Relaxed structures: R-3c ZnCO3(10-14) on I4/mcm BaTe2(100)

2 cells of ZnCO3(10-14) on 1 of BaTe2(100), with [20-2-1] along [010]; the film is strained by −1.2% and −3.8% in the plane and +2.9% along its normal. The learned potential PET-MAD placed the film on the substrate, for up to three pairs of terminations. DFT then relaxed up to 6 Å on each side of the interface, with the rest of the substrate held and the rest of the film rigid, and the same atoms of each slab alone.

The interface (14 Ba, 28 C, 84 O, 28 Te and 28 Zn atoms), relaxed in r2SCAN+rVV10:
182
Lattice="7.2063 0 0 0 8.9406 0 0 0 57.6" pbc="T T F"
Te 2.488 0.007 6.877
Te 4.719 4.472 6.874
Ba 0 2.237 8.029
Ba 0.005 6.707 8.025
Te 2.7 4.472 8.781
Te 4.51 8.939 8.784
Te 0.953 -0.001 10.527
Te 6.254 4.476 10.528
Ba 3.601 2.234 11.499
Ba 3.602 6.705 11.5
Te 6.219 0 12.515
Te 0.987 4.47 12.515
Te 2.616 0 14.143
Te 4.59 4.47 14.143
Ba 0 2.235 15.131
Ba 0 6.705 15.131
Te 4.59 0 16.118
Te 2.616 4.47 16.118
Te 0.987 0 17.747
Te 6.219 4.47 17.747
Ba 3.603 2.235 18.734
Ba 3.603 6.705 18.734
Te 6.219 0 19.721
Te 0.987 4.47 19.721
Te 2.616 0 21.35
Te 4.59 4.47 21.35
Ba 0 2.235 22.337
Ba 0 6.705 22.337
Te 4.59 0 23.324
Te 2.616 4.47 23.324
Te 0.987 0 24.953
Te 6.219 4.47 24.953
Ba 3.609 2.248 25.983
Ba 3.599 6.72 25.974
Te 6.322 0 27.016
Te 0.916 4.465 27.028
Te 4.767 4.531 28.485
Te 2.48 0.051 28.678
Ba 7.165 2.306 29.624
Ba 0.061 6.697 29.628
Te 2.616 4.403 30.199
Te 4.705 8.826 30.299
O 6.942 3.359 32.311
O 6.987 7.803 32.324
O 3.293 2.048 32.582
O 3.345 6.499 32.614
Zn 4.249 0.343 32.885
O 6.103 5.867 32.941
O 6.136 1.422 33.043
C 6.144 7.161 33.048
C 6.14 2.707 33.078
O 2.413 8.401 33.187
C 2.465 2.629 33.306
Zn 4.248 4.897 33.27
C 2.462 7.108 33.251
Zn 0.636 0.359 33.411
O 2.46 3.926 33.374
Zn 0.652 4.834 33.388
O 5.343 3.317 33.889
O 5.362 7.77 33.863
O 1.562 2.024 34.02
O 1.574 6.51 33.992
O 3.986 1.023 35.22
O 0.348 4.226 35.298
O 3.989 5.502 35.269
O 0.346 8.696 35.309
C 3.176 0.413 35.984
O 6.735 1.676 36.012
Zn 1.368 2.621 36.036
Zn 4.949 2.628 35.961
O 3.18 3.599 36.049
C 3.172 4.88 36.036
C 6.731 4.871 36.041
O 6.728 6.151 35.995
Zn 1.368 7.099 36.031
Zn 4.954 7.141 35.956
O 3.168 8.064 35.978
C 6.73 0.399 36.052
O 2.359 1.026 36.766
O 5.927 4.24 36.803
O 2.346 5.502 36.789
O 5.919 8.715 36.813
O 4.62 2.023 38.029
O 1.066 3.287 38.037
O 4.62 6.493 38.029
O 1.066 7.757 38.037
Zn 2.042 0.408 38.818
Zn 5.649 0.407 38.809
O 0.217 1.369 38.777
C 3.82 2.638 38.813
C 0.233 2.653 38.793
O 3.868 3.917 38.848
Zn 2.042 4.878 38.818
Zn 5.649 4.877 38.809
O 0.217 5.839 38.777
C 0.233 7.124 38.793
C 3.82 7.108 38.813
O 3.868 8.387 38.848
O 3.018 2.003 39.585
O 6.673 3.271 39.611
O 3.018 6.473 39.585
O 6.673 7.741 39.611
O 5.348 1.051 40.843
O 1.696 4.258 40.834
O 5.348 5.522 40.843
O 1.696 8.728 40.834
C 0.895 0.402 41.619
C 4.515 0.418 41.598
Zn 2.725 2.642 41.615
Zn 6.324 2.643 41.623
O 4.499 3.604 41.583
C 0.895 4.873 41.619
C 4.515 4.888 41.598
Zn 2.725 7.112 41.615
Zn 6.324 7.113 41.623
O 4.499 8.075 41.583
O 0.943 1.681 41.654
O 0.943 6.152 41.654
O 3.748 1.036 42.416
O 0.093 4.238 42.39
O 3.748 5.506 42.416
O 0.093 8.708 42.39
O 5.978 2.023 43.64
O 2.424 3.287 43.648
O 5.978 6.493 43.64
O 2.424 7.757 43.648
Zn 3.399 0.408 44.428
Zn 7.007 0.407 44.42
O 1.575 1.369 44.388
C 5.177 2.638 44.424
C 1.591 2.653 44.403
Zn 3.399 4.878 44.428
Zn 7.007 4.877 44.42
O 1.575 5.839 44.388
C 1.591 7.124 44.403
C 5.177 7.108 44.424
O 5.225 3.917 44.459
O 5.225 8.387 44.459
O 4.375 2.003 45.195
O 0.824 3.271 45.221
O 4.375 6.473 45.195
O 0.824 7.741 45.221
O 6.705 1.032 46.452
O 3.108 4.25 46.456
O 6.705 5.503 46.452
O 3.108 8.72 46.456
C 2.29 0.398 47.217
C 5.893 0.411 47.215
O 2.285 1.678 47.24
O 5.894 3.602 47.248
C 2.29 4.869 47.217
C 5.893 4.881 47.215
O 2.285 6.148 47.24
O 5.894 8.072 47.248
Zn 0.474 2.619 47.26
Zn 4.075 2.661 47.257
Zn 0.474 7.089 47.26
Zn 4.075 7.131 47.257
O 5.068 1.047 47.961
O 1.472 4.231 47.967
O 5.068 5.517 47.961
O 1.472 8.701 47.967
O 0.181 2.004 49.305
O 3.786 3.272 49.309
O 0.181 6.474 49.305
O 3.786 7.742 49.309
Zn 1.157 0.362 49.923
Zn 4.762 0.447 49.92
Zn 1.157 4.832 49.923
Zn 4.762 4.917 49.92
O 2.947 1.387 50.136
C 6.531 2.594 50.095
C 2.929 2.682 50.096
O 6.55 3.887 50.139
O 2.947 5.858 50.136
C 6.531 7.064 50.095
C 2.929 7.152 50.096
O 6.55 8.358 50.139
O 5.707 1.95 50.792
O 2.101 3.322 50.79
O 5.707 6.42 50.792
O 2.101 7.792 50.79

The strained slab of R-3c ZnCO3(10-14) alone (28 C, 84 O and 28 Zn atoms), relaxed in r2SCAN+rVV10:
140
Lattice="7.2063 0 0 0 8.9406 0 0 0 32" pbc="T T F"
O 3.36 1.985 6.836
O 6.972 3.347 6.843
O 3.367 6.457 6.833
O 6.971 7.817 6.839
O 6.121 1.41 7.497
C 2.534 2.626 7.53
C 6.145 2.707 7.536
O 2.515 3.922 7.491
O 6.119 5.883 7.496
C 2.539 7.091 7.532
C 6.143 7.179 7.533
O 2.517 8.387 7.492
Zn 0.696 0.385 7.719
Zn 4.297 0.476 7.721
Zn 0.694 4.859 7.72
Zn 4.298 4.947 7.721
O 1.682 2.03 8.321
O 5.298 3.308 8.327
O 1.684 6.502 8.323
O 5.292 7.774 8.325
O 4.009 1.07 9.671
O 0.401 4.253 9.664
O 4.015 5.543 9.671
O 0.408 8.728 9.667
C 3.189 0.433 10.422
C 6.794 0.426 10.417
O 6.794 1.705 10.387
Zn 1.409 2.644 10.364
Zn 5.006 2.686 10.367
O 3.197 3.63 10.403
C 3.196 4.909 10.426
C 6.791 4.892 10.418
O 6.79 6.171 10.386
Zn 1.406 7.112 10.365
Zn 5.008 7.16 10.368
O 3.194 8.095 10.401
O 2.37 1.054 11.18
O 5.973 4.274 11.18
O 2.376 5.528 11.183
O 5.98 8.747 11.181
O 4.657 2.039 12.41
O 1.103 3.303 12.418
O 4.657 6.509 12.41
O 1.103 7.773 12.418
Zn 2.079 0.424 13.199
Zn 5.686 0.423 13.19
O 0.255 1.385 13.159
C 0.27 2.669 13.174
C 3.857 2.653 13.194
O 3.905 3.933 13.229
Zn 2.079 4.894 13.199
Zn 5.686 4.893 13.19
O 0.255 5.855 13.159
C 0.27 7.14 13.174
C 3.857 7.124 13.194
O 3.905 8.403 13.229
O 3.055 2.019 13.966
O 6.71 3.287 13.992
O 3.055 6.489 13.966
O 6.71 7.757 13.992
O 5.385 1.067 15.224
O 1.733 4.274 15.215
O 5.385 5.538 15.224
O 1.733 8.744 15.215
C 0.932 0.418 16
C 4.552 0.434 15.979
O 0.98 1.698 16.035
Zn 2.762 2.658 15.996
Zn 6.361 2.659 16.004
O 4.536 3.62 15.964
C 0.932 4.889 16
C 4.552 4.904 15.979
O 0.98 6.168 16.035
Zn 2.762 7.128 15.996
Zn 6.361 7.129 16.004
O 4.536 8.091 15.964
O 3.785 1.052 16.797
O 0.13 4.254 16.771
O 3.785 5.522 16.797
O 0.13 8.724 16.771
O 6.015 2.039 18.021
O 2.461 3.303 18.029
O 6.015 6.509 18.021
O 2.461 7.773 18.029
Zn 3.436 0.424 18.809
Zn 7.044 0.423 18.801
O 1.612 1.385 18.769
C 1.628 2.669 18.785
C 5.214 2.653 18.805
O 5.262 3.933 18.84
Zn 3.436 4.894 18.809
Zn 7.044 4.893 18.801
O 1.612 5.855 18.769
C 1.628 7.14 18.785
C 5.214 7.124 18.805
O 5.262 8.403 18.84
O 4.412 2.019 19.576
O 0.861 3.287 19.603
O 4.412 6.489 19.576
O 0.861 7.757 19.603
O 6.742 1.048 20.833
O 3.145 4.266 20.837
O 6.742 5.519 20.833
O 3.145 8.736 20.837
C 2.328 0.414 21.598
C 5.93 0.427 21.596
O 2.322 1.694 21.622
Zn 0.511 2.635 21.641
Zn 4.112 2.677 21.638
O 5.931 3.618 21.629
C 2.328 4.885 21.598
C 5.93 4.897 21.596
O 2.322 6.164 21.622
Zn 0.511 7.105 21.641
Zn 4.112 7.147 21.638
O 5.931 8.088 21.629
O 5.105 1.063 22.342
O 1.509 4.247 22.348
O 5.105 5.533 22.342
O 1.509 8.717 22.348
O 0.218 2.02 23.686
O 3.823 3.288 23.69
O 0.218 6.49 23.686
O 3.823 7.758 23.69
Zn 1.194 0.378 24.304
Zn 4.799 0.463 24.301
Zn 1.194 4.848 24.304
Zn 4.799 4.933 24.301
O 2.984 1.403 24.517
C 6.568 2.61 24.476
C 2.966 2.698 24.477
O 6.587 3.904 24.52
O 2.984 5.874 24.517
C 6.568 7.08 24.476
C 2.966 7.168 24.477
O 6.587 8.374 24.52
O 5.744 1.966 25.173
O 2.138 3.338 25.171
O 5.744 6.436 25.173
O 2.138 7.808 25.171
